Relaxed crystal structures

La6Co2Ag (Immm), relaxed in r2SCAN:
{"group": "Immm", "cell": {"a": 9.393, "b": 10.408, "c": 10.474}, "sites": [["La", "8l", 0, 0.2913, 0.2057], ["La", "8m", 0.193, 0, 0.1682], ["La", "8n", 0.3099, 0.3283, 0], ["Co", "4g", 0, 0.1671, 0], ["Co", "4i", 0, 0, 0.3583], ["Ag", "2b", 0, 0.5, 0.5], ["Ag", "2d", 0.5, 0, 0.5]]}

Sc6Co2Al (Immm), relaxed in r2SCAN:
{"group": "Immm", "cell": {"a": 8.671, "b": 8.832, "c": 9.206}, "sites": [["Sc", "8l", 0, 0.2968, 0.2386], ["Sc", "8m", 0.1926, 0, 0.1758], ["Sc", "8n", 0.2824, 0.3148, 0], ["Co", "4g", 0, 0.1635, 0], ["Co", "4i", 0, 0, 0.3805], ["Al", "2b", 0, 0.5, 0.5], ["Al", "2d", 0.5, 0, 0.5]]}

Sc6Co2Al (Immm), no spin, relaxed in r2SCAN:
{"group": "Immm", "cell": {"a": 8.67, "b": 8.834, "c": 9.203}, "sites": [["Sc", "8l", 0, 0.2968, 0.2386], ["Sc", "8m", 0.1925, 0, 0.1758], ["Sc", "8n", 0.2825, 0.3149, 0], ["Co", "4g", 0, 0.1635, 0], ["Co", "4i", 0, 0, 0.3805], ["Al", "2b", 0, 0.5, 0.5], ["Al", "2d", 0.5, 0, 0.5]]}

Y6Co2Hg (Immm), relaxed in r2SCAN:
{"group": "Immm", "cell": {"a": 9.329, "b": 9.67, "c": 10.085}, "sites": [["Y", "8l", 0, 0.3043, 0.2413], ["Y", "8m", 0.1847, 0, 0.1714], ["Y", "8n", 0.2833, 0.3191, 0], ["Co", "4g", 0, 0.1626, 0], ["Co", "4i", 0, 0, 0.3916], ["Hg", "2b", 0, 0.5, 0.5], ["Hg", "2d", 0.5, 0, 0.5]]}

La6MgCo2 (Immm), relaxed in r2SCAN:
{"group": "Immm", "cell": {"a": 9.499, "b": 10.555, "c": 10.572}, "sites": [["La", "8l", 0, 0.2069, 0.2211], ["La", "8m", 0.3183, 0, 0.3282], ["La", "8n", 0.3014, 0.1723, 0], ["Mg", "2a", 0, 0, 0], ["Mg", "2c", 0.5, 0.5, 0], ["Co", "4g", 0, 0.2725, 0], ["Co", "4j", 0.5, 0, 0.1501]]}

Ca6Ag2Hg (Immm), relaxed in r2SCAN:
{"group": "Immm", "cell": {"a": 9.892, "b": 10.326, "c": 11.002}, "sites": [["Ca", "8l", 0, 0.1916, 0.2416], ["Ca", "8m", 0.2968, 0, 0.3324], ["Ca", "8n", 0.2787, 0.1782, 0], ["Hg", "2a", 0, 0, 0], ["Hg", "2c", 0.5, 0.5, 0], ["Ag", "4g", 0, 0.351, 0], ["Ag", "4j", 0.5, 0, 0.1273]]}

Ca6Ag2Al (Immm), relaxed in r2SCAN:
{"group": "Immm", "cell": {"a": 9.821, "b": 10.268, "c": 11.095}, "sites": [["Ca", "8l", 0, 0.186, 0.2457], ["Ca", "8m", 0.3039, 0, 0.3375], ["Ca", "8n", 0.2839, 0.179, 0], ["Al", "2a", 0, 0, 0], ["Al", "2c", 0.5, 0.5, 0], ["Ag", "4g", 0, 0.3211, 0], ["Ag", "4j", 0.5, 0, 0.1283]]}
